Relaxed structures: P6/mmm SrPd5(10-10) on Cmcm NiB(110)

4 cells of SrPd5(10-10) on 8 of NiB(110), with [0001] along [1-11]; the film is strained by +2.8% and −4.3% in the plane and +1.5% along its normal. The learned potential PET-MAD placed the film on the substrate, for up to three pairs of terminations. DFT then relaxed up to 6 Å on each side of the interface, with the rest of the substrate held and the rest of the film rigid, and the same atoms of each slab alone.

The interface (64 B, 64 Ni, 60 Pd and 12 Sr atoms), relaxed in r2SCAN+rVV10:
200
Lattice="2.959 7.8615 0 -11.836 0 0 0 0 38.4" pbc="T T F"
Ni -9.62 2.685 7.486
Ni -6.661 2.685 7.486
Ni -3.702 2.685 7.486
Ni -0.743 2.685 7.486
Ni -6.661 6.616 7.486
Ni -3.702 6.616 7.486
Ni -0.743 6.616 7.486
Ni 2.216 6.616 7.486
B -9.619 0.739 7.959
B -6.66 0.739 7.959
B -3.701 0.739 7.959
B -0.742 0.739 7.959
B -9.619 4.669 7.959
B -6.66 4.669 7.959
B -3.701 4.669 7.959
B -0.742 4.669 7.959
B -8.141 3.724 8.204
B -5.182 3.724 8.204
B -2.223 3.724 8.204
B 0.736 3.724 8.204
B -8.141 7.655 8.204
B -5.182 7.655 8.204
B -2.223 7.655 8.204
B 0.736 7.655 8.204
Ni -11.098 1.681 9.133
Ni -8.139 1.681 9.133
Ni -5.18 1.681 9.133
Ni -2.221 1.681 9.133
Ni -8.139 5.612 9.133
Ni -5.18 5.612 9.133
Ni -2.221 5.612 9.133
Ni 0.738 5.612 9.133
Ni -9.618 3.68 9.938
Ni -6.659 3.68 9.938
Ni -3.7 3.68 9.938
Ni -0.741 3.68 9.938
Ni -6.659 7.611 9.938
Ni -3.7 7.611 9.938
Ni -0.741 7.611 9.938
Ni 2.218 7.611 9.938
B -9.619 1.727 10.667
B -6.66 1.727 10.667
B -3.701 1.727 10.667
B -0.742 1.727 10.667
B -9.619 5.658 10.667
B -6.66 5.658 10.667
B -3.701 5.658 10.667
B -0.742 5.658 10.667
B -11.099 0.781 11.036
B -8.14 0.781 11.036
B -5.181 0.781 11.036
B -2.222 0.781 11.036
B -8.14 4.712 11.036
B -5.181 4.712 11.036
B -2.222 4.712 11.036
B 0.737 4.712 11.036
Ni -8.137 2.776 11.798
Ni -5.178 2.776 11.798
Ni -2.219 2.776 11.798
Ni 0.74 2.776 11.798
Ni -8.137 6.707 11.798
Ni -5.178 6.707 11.798
Ni -2.219 6.707 11.798
Ni 0.74 6.707 11.798
Ni -9.618 0.785 12.603
Ni -6.655 0.785 12.608
Ni -3.702 0.783 12.609
Ni -0.748 0.785 12.599
Ni -9.621 4.715 12.6
Ni -6.658 4.711 12.603
Ni -3.701 4.714 12.605
Ni -0.747 4.716 12.604
B 2.211 6.718 13.349
B -9.623 2.787 13.351
B -6.652 2.782 13.366
B -3.701 2.78 13.372
B -0.751 2.783 13.36
B -6.659 6.713 13.357
B -3.695 6.719 13.361
B -0.746 6.721 13.366
B -8.136 1.847 13.721
B -5.171 1.844 13.737
B -11.111 1.855 13.717
B -2.227 1.85 13.731
B -8.141 5.778 13.717
B -5.176 5.779 13.722
B -2.219 5.788 13.73
B 0.727 5.791 13.72
Ni -8.136 3.831 14.509
Ni -5.171 3.831 14.52
Ni -2.224 3.851 14.528
Ni 0.717 3.852 14.513
Ni -8.151 7.773 14.501
Ni -5.168 7.767 14.515
Ni -2.209 7.776 14.539
Ni 0.734 7.778 14.532
Ni -9.633 1.868 15.231
Ni -9.634 5.82 15.24
Ni -6.654 5.786 15.247
Ni -6.645 1.86 15.277
Ni -3.68 1.865 15.308
Ni -0.769 1.891 15.285
Ni -3.696 5.819 15.264
Ni -0.757 5.824 15.289
B -9.637 3.826 16.068
B -3.694 3.838 16.111
B -0.765 3.902 16.103
B -6.662 7.743 16.066
B 2.208 7.794 16.121
B -6.651 3.805 16.15
B -3.69 7.783 16.157
B -0.711 7.775 16.195
B -8.151 6.774 16.425
B -8.153 2.828 16.452
B -5.16 2.829 16.491
B -2.223 2.869 16.509
B 0.699 2.866 16.46
B -5.153 6.771 16.472
B -2.213 6.803 16.519
B 0.739 6.817 16.532
Ni -11.082 0.907 16.989
Ni -8.19 0.878 17.005
Ni -8.178 4.81 16.966
Ni -5.149 4.817 17.02
Ni 0.765 4.869 17.011
Ni -5.136 0.882 17.097
Ni -2.182 0.928 17.145
Ni -2.297 4.897 17.072
Pd -6.668 6.602 18.046
Pd -6.681 2.601 18.115
Pd -9.67 2.786 18.087
Pd 2.268 6.783 18.145
Pd -3.652 2.811 18.192
Pd -0.836 3.132 18.175
Pd -3.732 6.851 18.243
Pd -0.758 6.701 18.268
Pd 0.258 1.236 19.432
Pd -8.004 4.493 19.419
Pd -8.603 0.758 19.538
Pd -5.282 4.511 19.525
Pd 1.014 4.845 19.531
Pd -4.957 1.034 19.728
Pd -2.523 4.86 19.705
Pd -7.85 6.873 20.409
Pd -3.786 3.038 21.27
Pd -2.131 6.878 21.344
Sr 0.91 7.843 21.262
Sr -7.033 2.393 21.548
Pd -10.212 1.266 21.584
Sr -0.492 3.746 21.637
Pd -9.17 4.985 21.607
Sr -5.264 6.328 21.651
Pd -4.483 1.101 22.964
Pd -2.965 4.992 23.023
Pd -8.194 7.025 23.061
Pd -9.649 3.083 23.294
Pd -9.1 0.618 23.881
Pd 0.148 1.6 23.885
Pd -2.442 2.584 23.881
Pd -5.031 3.565 23.885
Pd -7.62 4.549 23.881
Pd 1.627 5.531 23.885
Pd -0.962 6.515 23.881
Pd -3.551 7.496 23.885
Pd -1.889 0.128 24.67
Pd -7.067 2.093 24.67
Pd -0.409 4.058 24.67
Pd -5.588 6.024 24.67
Pd -7.803 0.126 26.231
Sr -4.476 1.118 26.23
Pd -1.145 2.092 26.231
Sr -9.654 3.084 26.23
Pd -6.324 4.057 26.231
Sr -2.996 5.049 26.23
Pd 0.334 6.022 26.231
Sr -8.174 7.015 26.23
Pd -1.888 0.128 27.77
Pd -7.066 2.093 27.77
Pd -0.408 4.059 27.77
Pd -5.587 6.024 27.77
Pd -9.1 0.619 28.6
Pd 0.148 1.602 28.603
Pd -2.442 2.585 28.6
Pd -5.03 3.568 28.603
Pd -7.62 4.55 28.6
Pd 1.627 5.533 28.603
Pd -0.962 6.516 28.6
Pd -3.551 7.498 28.603
Pd -4.477 1.112 29.407
Pd -9.655 3.077 29.407
Pd -2.998 5.042 29.407
Pd -8.176 7.008 29.407
Sr -1.887 0.131 30.771
Sr -7.066 2.096 30.771
Sr -0.408 4.061 30.771
Sr -5.586 6.027 30.771
Pd -10.392 1.113 30.985
Pd -3.735 3.078 30.985
Pd -8.913 5.044 30.985
Pd -2.255 7.009 30.985

The strained slab of P6/mmm SrPd5(10-10) alone (60 Pd and 12 Sr atoms), relaxed in r2SCAN+rVV10:
72
Lattice="2.959 7.8615 0 -11.836 0 0 0 0 25.6" pbc="T T F"
Pd -1.782 0.075 6.625
Pd -0.556 4.092 6.596
Pd -5.471 5.968 6.552
Pd -7.188 2.12 6.67
Pd -9.125 0.502 7.32
Pd 0.131 1.686 7.326
Pd -2.463 2.487 7.334
Pd -5.098 3.518 7.338
Pd -7.556 4.619 7.334
Pd 1.531 5.459 7.341
Pd -0.921 6.569 7.332
Pd -3.581 7.553 7.342
Pd -2.996 5.026 7.722
Pd -9.552 3.029 7.905
Pd -8.315 7.036 7.962
Pd -4.516 1.108 8.125
Sr -1.904 0.119 9.647
Pd -10.406 1.115 9.614
Pd -3.719 3.152 9.62
Sr -0.436 4.052 9.61
Pd -8.938 5.017 9.621
Sr -5.586 6.01 9.598
Pd -2.309 6.91 9.621
Sr -7.102 2.092 9.659
Pd -4.499 1.102 11.121
Pd -9.682 3.069 11.208
Pd -8.189 6.996 11.178
Pd -3.016 5.032 11.273
Pd -9.12 0.611 11.972
Pd 0.128 1.592 11.975
Pd -2.462 2.576 11.972
Pd -5.051 3.558 11.975
Pd -7.64 4.542 11.972
Pd 1.607 5.523 11.975
Pd -0.983 6.507 11.972
Pd -3.571 7.488 11.975
Pd -1.909 0.12 12.761
Pd -7.087 2.085 12.761
Pd -0.429 4.051 12.761
Pd -5.607 6.016 12.761
Pd -7.823 0.119 14.322
Sr -4.495 1.111 14.321
Pd -1.165 2.084 14.322
Sr -9.674 3.076 14.321
Pd -6.344 4.049 14.322
Sr -3.016 5.041 14.321
Pd 0.314 6.015 14.322
Sr -8.194 7.007 14.321
Pd -1.908 0.12 15.86
Pd -7.086 2.086 15.86
Pd -0.428 4.051 15.86
Pd -5.607 6.016 15.86
Pd -9.12 0.612 16.691
Pd 0.128 1.595 16.693
Pd -2.462 2.577 16.691
Pd -5.051 3.56 16.693
Pd -7.64 4.542 16.691
Pd 1.607 5.525 16.693
Pd -0.982 6.508 16.691
Pd -3.571 7.491 16.693
Pd -4.497 1.104 17.497
Pd -9.675 3.069 17.497
Pd -3.018 5.035 17.497
Pd -8.196 7 17.497
Sr -1.907 0.123 18.861
Sr -7.086 2.088 18.861
Sr -0.428 4.054 18.861
Sr -5.606 6.019 18.861
Pd -10.412 1.105 19.076
Pd -3.754 3.071 19.076
Pd -8.933 5.036 19.076
Pd -2.275 7.001 19.076

The interface (64 B, 64 Ni, 60 Pd and 12 Sr atoms), relaxed in r2SCAN+rVV10:
200
Lattice="2.959 7.8615 0 -11.836 0 0 0 0 38.4" pbc="T T F"
Ni -9.62 2.685 7.248
Ni -6.661 2.685 7.248
Ni -3.702 2.685 7.248
Ni -0.743 2.685 7.248
Ni -6.661 6.616 7.248
Ni -3.702 6.616 7.248
Ni -0.743 6.616 7.248
Ni 2.216 6.616 7.248
B -9.619 0.739 7.721
B -6.66 0.739 7.721
B -3.701 0.739 7.721
B -0.742 0.739 7.721
B -9.619 4.669 7.721
B -6.66 4.669 7.721
B -3.701 4.669 7.721
B -0.742 4.669 7.721
B -8.141 3.724 7.966
B -5.182 3.724 7.966
B -2.223 3.724 7.966
B 0.736 3.724 7.966
B -8.141 7.655 7.966
B -5.182 7.655 7.966
B -2.223 7.655 7.966
B 0.736 7.655 7.966
Ni -11.098 1.681 8.895
Ni -8.139 1.681 8.895
Ni -5.18 1.681 8.895
Ni -2.221 1.681 8.895
Ni -8.139 5.612 8.895
Ni -5.18 5.612 8.895
Ni -2.221 5.612 8.895
Ni 0.738 5.612 8.895
Ni -9.618 3.68 9.7
Ni -6.659 3.68 9.7
Ni -3.7 3.68 9.7
Ni -0.741 3.68 9.7
Ni -6.659 7.611 9.7
Ni -3.7 7.611 9.7
Ni -0.741 7.611 9.7
Ni 2.218 7.611 9.7
B -9.619 1.727 10.429
B -6.66 1.727 10.429
B -3.701 1.727 10.429
B -0.742 1.727 10.429
B -9.619 5.658 10.429
B -6.66 5.658 10.429
B -3.701 5.658 10.429
B -0.742 5.658 10.429
B -11.099 0.781 10.798
B -8.14 0.781 10.798
B -5.181 0.781 10.798
B -2.222 0.781 10.798
B -8.14 4.712 10.798
B -5.181 4.712 10.798
B -2.222 4.712 10.798
B 0.737 4.712 10.798
Ni -8.137 2.776 11.56
Ni -5.178 2.776 11.56
Ni -2.219 2.776 11.56
Ni 0.74 2.776 11.56
Ni -8.137 6.707 11.56
Ni -5.178 6.707 11.56
Ni -2.219 6.707 11.56
Ni 0.74 6.707 11.56
Ni -6.669 0.794 12.327
Ni -9.636 0.787 12.358
Ni -3.695 0.798 12.353
Ni -0.73 0.789 12.356
Ni -9.617 4.722 12.361
Ni -6.679 4.726 12.355
Ni -3.702 4.727 12.351
Ni -0.728 4.729 12.361
B -9.632 2.791 13.136
B -6.677 2.793 13.114
B -3.696 2.808 13.112
B -6.675 6.716 13.148
B -3.706 6.719 13.117
B -0.736 2.782 13.15
B -0.736 6.749 13.163
B 2.216 6.712 13.155
B -11.11 1.837 13.517
B -2.211 1.849 13.509
B -8.154 1.861 13.497
B -5.193 1.866 13.476
B -8.152 5.784 13.521
B -5.197 5.785 13.496
B -2.209 5.79 13.496
B 0.735 5.783 13.522
Ni -2.18 3.847 14.236
Ni -5.224 3.871 14.228
Ni -5.188 7.782 14.21
Ni -2.26 7.79 14.199
Ni 0.772 7.772 14.229
Ni -8.148 3.849 14.283
Ni 0.738 3.837 14.265
Ni -8.142 7.764 14.303
Ni -9.661 1.881 15.038
Ni -6.655 1.908 15.028
Ni -3.734 1.967 14.971
Ni -3.69 5.795 15.019
Ni -0.758 5.85 15.044
Ni -0.741 1.802 15.125
Ni -9.596 5.815 15.12
Ni -6.712 5.795 15.107
B -9.621 3.802 15.924
B -3.717 7.757 15.857
B -0.75 3.64 16.037
B -6.667 3.829 15.966
B -3.691 3.811 15.95
B -6.652 7.684 15.956
B 2.191 7.758 16.013
B -5.166 6.782 16.146
B -2.256 2.805 16.161
B -5.176 2.858 16.168
B -2.317 6.752 16.192
B 0.735 6.757 16.196
B 0.763 2.784 16.326
B -8.137 2.87 16.277
B -8.158 6.745 16.39
Ni -2.451 0.819 16.62
Ni -8.149 0.921 16.634
Ni -5.156 0.873 16.611
Ni 0.676 4.778 16.639
Ni -5.142 4.847 16.71
Ni -2.164 4.803 16.703
B -0.827 7.215 16.835
Ni -11.001 0.834 16.874
Ni -8.183 4.782 16.923
Pd -9.6 2.755 18.07
Pd -8.209 6.729 18.529
Pd -4 0.594 18.736
Sr -1.155 2.256 18.815
Pd -3.425 4.697 18.776
Sr -6.257 3.11 18.854
Sr -4.982 7.299 18.996
Sr 0.523 5.906 19.13
Pd -10.505 0.915 20.004
Pd -8.715 4.594 19.991
Pd -2.295 6.656 20.269
Pd -3.674 2.682 20.492
Pd -8.387 2.148 20.959
Pd 0.968 3.319 20.995
Pd -6.902 6.245 21.044
Pd -1.671 4.279 21.121
Pd 2.433 7.133 21.071
Pd -5.745 1.207 21.155
Pd -3.199 0.234 21.271
Pd -4.278 5.163 21.262
Pd -1.081 1.76 21.811
Pd -6.429 3.741 21.825
Pd -4.849 7.646 22.004
Pd 0.407 5.669 22.067
Sr -10.39 0.807 23.403
Sr -8.887 4.699 23.425
Pd -7.1 1.803 23.456
Sr -3.739 2.747 23.505
Pd -0.387 3.674 23.463
Pd -5.677 5.686 23.477
Sr -2.251 6.668 23.478
Pd 1.182 7.676 23.484
Pd -1.143 1.761 25.041
Pd -6.321 3.726 25.041
Pd 0.337 5.691 25.041
Pd -4.841 7.657 25.041
Pd -3.175 0.286 25.831
Pd -5.765 1.269 25.828
Pd -8.354 2.251 25.831
Pd 0.893 3.235 25.828
Pd -1.696 4.216 25.831
Pd -4.286 5.2 25.828
Pd -6.874 6.182 25.831
Pd 2.372 7.165 25.828
Pd -10.391 0.779 26.597
Pd -3.733 2.744 26.597
Pd -8.912 4.709 26.597
Pd -2.254 6.675 26.597
Pd -4.468 0.776 28.167
Sr -1.144 1.763 28.187
Pd -9.646 2.741 28.167
Sr -6.322 3.729 28.187
Pd -2.989 4.707 28.167
Sr 0.336 5.694 28.187
Pd -8.167 6.672 28.167
Sr -4.843 7.659 28.187
Pd -10.386 0.776 29.854
Pd -3.728 2.741 29.854
Pd -8.906 4.707 29.854
Pd -2.249 6.672 29.854
Pd -3.142 0.272 30.471
Pd -5.798 1.28 30.468
Pd -8.32 2.238 30.471
Pd 0.86 3.246 30.468
Pd -1.662 4.203 30.471
Pd -4.319 5.211 30.468
Pd -6.84 6.169 30.471
Pd 2.339 7.176 30.468
Pd -1.142 1.758 31.212
Pd -6.32 3.724 31.212
Pd 0.338 5.689 31.212
Pd -4.84 7.654 31.212

The strained slab of P6/mmm SrPd5(10-10) alone (60 Pd and 12 Sr atoms), relaxed in r2SCAN+rVV10:
72
Lattice="2.959 7.8615 0 -11.836 0 0 0 0 25.6" pbc="T T F"
Pd -4.537 0.932 6.533
Pd -9.715 2.898 6.533
Pd -3.057 4.863 6.533
Pd -8.236 6.828 6.533
Sr -1.209 1.915 6.767
Sr -6.387 3.88 6.767
Sr 0.271 5.846 6.767
Sr -4.907 7.811 6.767
Pd -10.456 0.932 8.123
Pd -3.798 2.898 8.123
Pd -8.976 4.863 8.123
Pd -2.318 6.828 8.123
Pd -3.244 0.441 8.918
Pd -5.83 1.423 8.919
Pd -8.422 2.406 8.918
Pd 0.828 3.388 8.919
Pd -1.764 4.371 8.918
Pd -4.35 5.353 8.919
Pd -6.942 6.337 8.918
Pd 2.308 7.319 8.919
Pd -1.209 1.915 9.777
Pd -6.387 3.88 9.777
Pd 0.271 5.845 9.777
Pd -4.907 7.811 9.777
Sr -10.456 0.933 11.297
Pd -7.127 1.915 11.302
Sr -3.798 2.898 11.297
Pd -0.469 3.88 11.302
Sr -8.976 4.864 11.297
Pd -5.648 5.845 11.302
Sr -2.318 6.829 11.297
Pd 1.01 7.811 11.302
Pd -1.21 1.915 12.873
Pd -6.388 3.88 12.873
Pd 0.27 5.845 12.873
Pd -4.909 7.811 12.873
Pd -3.243 0.439 13.664
Pd -5.832 1.423 13.66
Pd -8.421 2.405 13.664
Pd 0.825 3.388 13.66
Pd -1.763 4.37 13.664
Pd -4.353 5.354 13.66
Pd -6.941 6.335 13.664
Pd 2.305 7.319 13.66
Pd -10.458 0.932 14.429
Pd -3.801 2.898 14.429
Pd -8.979 4.863 14.429
Pd -2.321 6.829 14.429
Pd -4.535 0.93 15.999
Sr -1.211 1.917 16.02
Pd -9.714 2.895 15.999
Sr -6.389 3.883 16.02
Pd -3.056 4.861 15.999
Sr 0.269 5.848 16.02
Pd -8.234 6.826 15.999
Sr -4.91 7.813 16.02
Pd -10.453 0.93 17.687
Pd -3.795 2.895 17.687
Pd -8.974 4.86 17.687
Pd -2.316 6.826 17.687
Pd -3.209 0.426 18.303
Pd -5.865 1.434 18.3
Pd -8.387 2.392 18.303
Pd 0.793 3.399 18.3
Pd -1.729 4.357 18.303
Pd -4.386 5.365 18.3
Pd -6.908 6.322 18.303
Pd 2.272 7.33 18.3
Pd -1.209 1.912 19.044
Pd -6.387 3.877 19.044
Pd 0.271 5.843 19.044
Pd -4.907 7.808 19.044
